Relaxed point defects in Zn2GaO2N (Cmc21)

Each is one defect in a periodic cell, named by the atoms that it adds and removes. Nearby atoms may have rearranged, and its site needn't be the most stable one. Unless it was free, the lattice is the bulk crystal's, which may come from another functional.

One interstitial O atom (Ga12N12O25Zn24), loosely relaxed in r2SCAN:
73
Lattice="-9.6069 0 0 -4.8034 8.3851 0 0 0 -10.4584" pbc="T T T"
Ga -9.641 3.734 -10.336
O -11.303 4.709 -10.095
O -7.969 4.637 -9.951
O -6.337 1.811 -9.881
O -3.266 1.826 -9.891
O -12.891 7.444 -9.899
O -6.345 7.435 -9.881
N -4.803 4.71 -9.775
N -9.608 7.48 -9.779
N -9.611 1.918 -9.746
O -9.838 4.352 -8.093
Zn -11.614 4.919 -8.114
Ga -9.556 1.804 -7.877
Zn -6.342 1.8 -7.853
Zn -3.236 1.821 -7.868
Zn -7.833 4.709 -7.934
Ga -4.824 4.7 -7.891
Zn -12.913 7.448 -7.882
Zn -6.365 7.44 -7.86
Ga -9.612 7.466 -7.887
O -3.278 3.738 -7.264
N -4.776 0.847 -7.184
O -8.02 0.9 -7.231
O -1.529 0.956 -7.241
O -6.281 3.705 -7.243
N -4.825 6.449 -7.172
O -11.214 6.643 -7.242
O -8.046 6.555 -7.243
N -9.251 3.461 -7.05
Ga -4.782 0.866 -5.301
Ga -4.806 6.463 -5.281
Zn -8.044 0.957 -5.208
Zn -1.523 0.971 -5.213
Ga -9.581 3.685 -5.202
Zn -6.362 3.743 -5.222
Zn -3.236 3.754 -5.229
Zn -8.036 6.54 -5.219
Zn -11.163 6.563 -5.231
O -6.321 1.821 -4.658
O -3.251 1.831 -4.667
O -11.13 4.636 -4.662
O -6.331 7.433 -4.651
O -8.045 4.64 -4.583
N -4.798 4.717 -4.569
O -12.883 7.42 -4.65
N -9.593 7.512 -4.562
N -9.585 1.933 -4.499
Ga -4.812 4.727 -2.687
Ga -9.597 7.522 -2.68
Zn -6.344 1.827 -2.634
Zn -3.252 1.821 -2.647
Ga -9.604 1.96 -2.605
Zn -11.144 4.63 -2.586
Zn -8.072 4.624 -2.555
Zn -12.885 7.44 -2.635
Zn -6.351 7.437 -2.628
O -6.329 3.744 -2.063
O -3.277 3.744 -2.112
O -11.156 6.579 -2.108
O -8.06 6.567 -2.054
O -8.059 0.968 -2.041
O -1.539 0.968 -2.037
N -4.798 0.87 -1.927
N -4.812 6.459 -1.93
N -9.615 3.68 -1.828
Zn -6.32 3.712 -0.055
Zn -3.323 3.705 -0.114
Zn -11.174 6.622 -0.107
Ga -4.797 0.845 -0.039
Zn -8.065 0.986 -0.03
Zn -1.541 0.969 -0.021
Zn -8.045 6.549 -0.037
Ga -4.814 6.458 -0.045

One interstitial O atom (Ga12N12O25Zn24, charge +2, atomic moments summing to 1.6 μB), loosely relaxed in r2SCAN:
73
Lattice="-9.6069 0 0 -4.8034 8.3851 0 0 0 -10.4584" pbc="T T T"
Zn -8.07 6.597 -10.454
Zn -11.182 6.57 -10.447
N -9.183 2.129 -10.078
O -6.349 1.868 -9.858
O -11.129 4.624 -9.88
O -8.034 4.692 -9.873
O -12.893 7.457 -9.862
O -3.299 1.85 -9.841
O -6.355 7.411 -9.834
N -9.63 7.524 -9.752
N -4.784 4.732 -9.747
O -10.121 1.643 -9.354
Ga -4.825 4.727 -7.862
Ga -9.646 7.518 -7.86
Zn -3.316 1.846 -7.8
Zn -6.399 1.861 -7.82
Zn -11.199 4.635 -7.835
Zn -8.081 4.626 -7.833
Zn -12.895 7.418 -7.824
Zn -6.41 7.402 -7.791
Ga -9.709 1.854 -7.353
O -6.376 3.771 -7.268
O -3.284 3.758 -7.259
O -11.185 6.548 -7.275
O -8.121 6.537 -7.259
O -8.101 0.952 -7.24
N -4.866 0.876 -7.14
O -1.668 0.907 -7.115
N -9.644 3.685 -7.135
N -4.838 6.471 -7.139
Ga -4.839 0.879 -5.257
Zn -6.358 3.773 -5.25
Ga -4.828 6.464 -5.255
Zn -11.177 6.57 -5.253
Zn -8.033 0.943 -5.154
Ga -9.632 3.734 -5.221
Zn -3.286 3.766 -5.237
Zn -8.092 6.573 -5.24
Zn -1.647 0.931 -5.082
O -11.185 4.656 -4.654
O -8.073 4.652 -4.667
N -9.635 1.936 -4.581
O -6.364 1.863 -4.641
O -3.322 1.86 -4.616
O -12.891 7.421 -4.64
O -6.376 7.403 -4.616
N -4.822 4.726 -4.521
N -9.637 7.523 -4.523
Ga -9.616 1.951 -2.682
Zn -11.227 4.688 -2.66
Zn -8.008 4.691 -2.681
Zn -6.326 1.895 -2.645
Zn -3.311 1.89 -2.625
Ga -4.816 4.747 -2.641
Zn -12.88 7.41 -2.643
Zn -6.371 7.416 -2.627
Ga -9.632 7.536 -2.641
O -8.067 0.986 -2.101
O -1.547 1.003 -2.038
N -9.615 3.738 -2.029
O -6.359 3.788 -2.015
O -3.272 3.784 -2.013
O -11.169 6.576 -2.001
O -8.086 6.579 -2.009
N -4.823 0.893 -1.894
N -4.821 6.493 -1.903
Zn -1.914 0.749 -0.156
Zn -7.769 0.806 -0.185
Ga -9.563 4.025 -0.21
Ga -4.83 0.887 -0.012
Zn -6.318 3.782 -0.005
Zn -3.26 3.763 -0.002
Ga -4.815 6.464 -0.025

One interstitial O atom (Ga12N12O25Zn24, charge +1, atomic moments summing to 0.8 μB), loosely relaxed in r2SCAN:
73
Lattice="-9.6069 0 0 -4.8034 8.3851 0 0 0 -10.4584" pbc="T T T"
O -11.208 4.664 -10.013
O -8.007 4.66 -10.008
O -6.347 1.832 -9.887
O -3.26 1.831 -9.889
O -12.878 7.424 -9.887
O -6.337 7.429 -9.888
N -9.602 1.928 -9.775
N -4.8 4.704 -9.774
N -9.604 7.507 -9.774
Zn -11.492 4.906 -8.087
Zn -7.746 4.901 -8.081
Ga -9.598 1.706 -7.931
Zn -6.366 1.835 -7.872
Zn -3.249 1.836 -7.875
Ga -4.81 4.698 -7.89
Zn -12.888 7.429 -7.872
Zn -6.335 7.437 -7.872
Ga -9.609 7.548 -7.887
O -9.625 4.363 -7.8
O -1.561 0.932 -7.253
O -6.382 3.765 -7.284
O -3.235 3.763 -7.285
O -11.175 6.635 -7.254
O -8.043 6.633 -7.252
O -8.04 0.915 -7.249
N -4.806 0.912 -7.171
N -4.811 6.444 -7.169
N -9.58 3.328 -6.918
Ga -4.801 0.885 -5.288
Ga -4.803 6.454 -5.276
Zn -8.045 0.933 -5.212
Zn -1.551 0.942 -5.216
Zn -6.364 3.749 -5.24
Zn -3.235 3.745 -5.239
Zn -11.156 6.56 -5.23
Zn -8.05 6.561 -5.225
Ga -9.599 3.658 -5.025
O -6.349 1.836 -4.668
O -3.254 1.832 -4.666
O -12.875 7.404 -4.652
O -6.335 7.412 -4.655
O -11.149 4.64 -4.638
O -8.054 4.644 -4.626
N -4.799 4.701 -4.578
N -9.604 7.525 -4.565
N -9.601 1.869 -4.489
Ga -4.805 4.714 -2.692
Ga -9.609 7.531 -2.684
Zn -6.357 1.827 -2.644
Zn -3.257 1.824 -2.643
Ga -9.608 1.893 -2.604
Zn -11.168 4.639 -2.579
Zn -8.051 4.638 -2.571
Zn -12.875 7.418 -2.634
Zn -6.346 7.422 -2.635
O -6.335 3.746 -2.075
O -3.273 3.744 -2.081
O -11.147 6.568 -2.076
O -8.069 6.568 -2.073
O -8.055 0.944 -2.033
O -1.554 0.948 -2.031
N -4.808 0.878 -1.931
N -9.611 3.657 -1.916
N -4.809 6.447 -1.935
Zn -6.311 3.72 -0.077
Zn -3.291 3.72 -0.082
Ga -4.804 6.451 -0.053
Zn -11.155 6.607 -0.081
Zn -8.053 6.605 -0.078
Ga -4.803 0.871 -0.047
Zn -8.045 0.958 -0.032
Zn -1.555 0.962 -0.032
Ga -9.608 3.698 -0.011
